Relaxed structures from a DFT study of Ge on Al's site next to N on O's site in Al2O3 (R-3c)

They can include metastable forms, forms that only their symmetry keeps from distorting, and reference structures, such as a clean host or a free molecule. Many lattices were held, and may come from another functional. Learned potentials proposed many of the starting structures, and made any amorphous part.

A supercell with the defect (75 Al, 1 Ge, 1 N and 113 O atoms), relaxed in r2SCAN:
190
Lattice="4.7596 10.9917 -4.3321 7.1393 -9.6178 -4.3321 -11.8989 -1.374 -4.3321" pbc="T T T"
Al 0.002 0.001 -11.074
Al 0.003 -2.75 -10.592
Al -2.378 1.375 -10.591
Al 2.38 1.374 -10.59
O -3.113 -5.386 -9.75
O -0.925 -4.123 -9.753
O -3.116 -2.861 -9.756
O 1.654 -2.862 -9.754
O -0.726 -1.262 -9.752
O 1.462 0.002 -9.753
O 4.033 -1.262 -9.748
O -3.304 -0.002 -9.748
O 6.219 -0.001 -9.749
O -0.729 1.261 -9.745
O 4.032 1.262 -9.748
O -3.109 2.859 -9.748
O 1.649 2.856 -9.746
O -0.923 4.121 -9.749
O -3.11 5.384 -9.748
Al -4.765 -5.499 -8.906
Al -0.001 -5.492 -8.904
Al -2.377 -1.381 -8.928
Al 2.384 -1.376 -8.907
Al 7.139 -1.375 -8.905
Al -0.001 2.747 -8.905
Al 4.761 2.746 -8.905
Al -4.76 2.754 -8.907
Al -2.386 6.869 -8.905
Al -4.759 -8.245 -8.424
Al -2.388 -4.14 -8.437
Al 2.378 -4.12 -8.421
Al -4.759 0.011 -8.425
Al 0.016 -0.004 -8.426
Al 4.761 0.001 -8.421
Al 9.519 0 -8.424
Al -2.381 4.128 -8.429
Al 2.38 4.111 -8.422
Al -4.761 8.246 -8.423
O -3.838 -9.616 -7.581
O -6.41 -8.355 -7.581
O -1.653 -8.356 -7.582
O -4.031 -6.76 -7.581
O 0.729 -6.76 -7.581
O -6.218 -5.495 -7.581
O -1.462 -5.504 -7.59
O 3.302 -5.496 -7.582
O -4.034 -4.235 -7.583
O 0.727 -4.233 -7.583
O 5.49 -4.232 -7.582
O -6.412 -2.637 -7.583
O -1.653 -2.65 -7.622
O 3.12 -2.639 -7.588
O 7.867 -2.638 -7.584
O -3.828 -1.382 -7.566
O 0.948 -1.377 -7.61
O 5.684 -1.373 -7.58
O 10.44 -1.373 -7.582
O -6.403 -0.11 -7.577
O -1.671 -0.087 -7.611
O 3.118 -0.109 -7.581
O 7.868 -0.111 -7.58
O -4.03 1.49 -7.582
O 0.728 1.483 -7.577
O 5.494 1.484 -7.581
O 10.248 1.485 -7.58
O -6.218 2.749 -7.581
O 3.304 2.743 -7.58
O 8.062 2.748 -7.581
O -1.457 2.759 -7.586
O -4.03 4.012 -7.582
O 0.729 4.009 -7.581
O 5.489 4.01 -7.582
O -6.41 5.607 -7.582
O -1.651 5.609 -7.584
O 3.104 5.593 -7.574
O -3.837 6.871 -7.581
O 0.917 6.866 -7.586
O -6.411 8.133 -7.582
O -1.655 8.134 -7.579
O -4.03 9.73 -7.58
Al -7.141 -6.87 -6.742
Al -2.38 -6.871 -6.739
Al 2.38 -6.869 -6.739
Al -4.781 -2.763 -6.742
Al 0.017 -2.737 -6.722
Al 4.76 -2.749 -6.74
Al 9.518 -2.747 -6.746
Al -7.141 1.375 -6.739
Al -2.38 1.41 -6.746
Al 2.385 1.37 -6.735
Al 7.141 1.375 -6.741
Al -4.76 5.497 -6.739
Al -0.001 5.495 -6.74
Al 4.762 5.501 -6.744
Al -2.384 9.618 -6.735
Al 2.382 -9.618 -6.251
Al -4.759 -5.502 -6.257
Al 0.001 -5.503 -6.257
Al 4.761 -5.495 -6.256
Al -7.143 -1.371 -6.257
Al 2.382 -1.375 -6.257
Al 7.136 -1.375 -6.261
Al -9.519 2.748 -6.259
Al -4.767 2.752 -6.256
Al 0.005 2.752 -6.255
Al 4.762 2.752 -6.257
Al -2.381 6.869 -6.256
Al 2.379 6.871 -6.25
Al 7.136 6.874 -6.261
Ge -2.316 -1.38 -6.19
O 4.028 -9.731 -5.412
O 1.652 -8.136 -5.416
O 6.415 -8.132 -5.413
O -0.923 -6.881 -5.418
O 3.841 -6.874 -5.418
O -3.111 -5.612 -5.414
O 1.655 -5.615 -5.416
O 6.411 -5.608 -5.414
O -0.732 -4.058 -5.412
O -5.49 -4.012 -5.415
O 4.036 -4.014 -5.413
O -3.317 -2.777 -5.425
O 1.494 -2.763 -5.422
O -8.058 -2.746 -5.413
O 6.219 -2.749 -5.416
O -10.245 -1.481 -5.409
O -5.488 -1.49 -5.414
N -0.701 -1.494 -5.429
O 4.037 -1.484 -5.416
O -7.867 0.113 -5.413
O -3.142 0.125 -5.429
O 1.676 0.123 -5.414
O 6.418 0.11 -5.405
O -10.439 1.376 -5.415
O -5.684 1.375 -5.414
O -0.938 1.394 -5.415
O 3.85 1.38 -5.412
O -7.868 2.638 -5.416
O -3.116 2.636 -5.414
O 1.654 2.641 -5.417
O 6.414 2.639 -5.415
O -5.491 4.234 -5.415
O -0.73 4.236 -5.416
O 4.033 4.234 -5.414
O -3.301 5.494 -5.418
O 1.456 5.496 -5.415
O 6.218 5.498 -5.417
O -0.73 6.76 -5.417
O 4.031 6.757 -5.412
O 1.647 8.356 -5.412
O 6.415 8.355 -5.408
O 3.836 9.618 -5.413
Al 4.763 -8.245 -4.575
Al -2.359 -4.15 -4.556
Al 2.378 -4.124 -4.573
Al -9.52 0 -4.572
Al -4.787 0.001 -4.558
Al 0.005 -0.001 -4.591
Al 4.76 0.002 -4.573
Al -2.381 4.127 -4.572
Al 2.382 4.122 -4.574
Al 4.761 8.245 -4.576
Al 2.381 -6.87 -4.093
Al -4.774 -2.754 -4.077
Al -0.013 -2.722 -4.104
Al 4.756 -2.75 -4.095
Al -7.146 1.379 -4.091
Al -2.369 1.387 -4.074
Al 2.382 1.373 -4.091
Al 0 5.495 -4.092
Al 4.759 5.497 -4.094
O 3.109 -5.386 -3.25
O 0.919 -4.115 -3.251
O -4.028 -1.266 -3.258
O -4.031 1.26 -3.253
O 0.729 1.268 -3.254
O 3.108 5.384 -3.25
O -1.663 -2.879 -3.231
O 3.115 -2.859 -3.243
O 0.743 -1.257 -3.224
O -6.22 0 -3.249
O -1.469 0.016 -3.231
O 3.309 0.003 -3.245
O -1.649 2.868 -3.245
O 3.11 2.859 -3.249
O 0.922 4.122 -3.249
Al -2.375 -1.376 -2.407
Al 2.383 -1.373 -2.404
Al 0.004 2.748 -2.406
Al 0.005 -0.002 -1.932
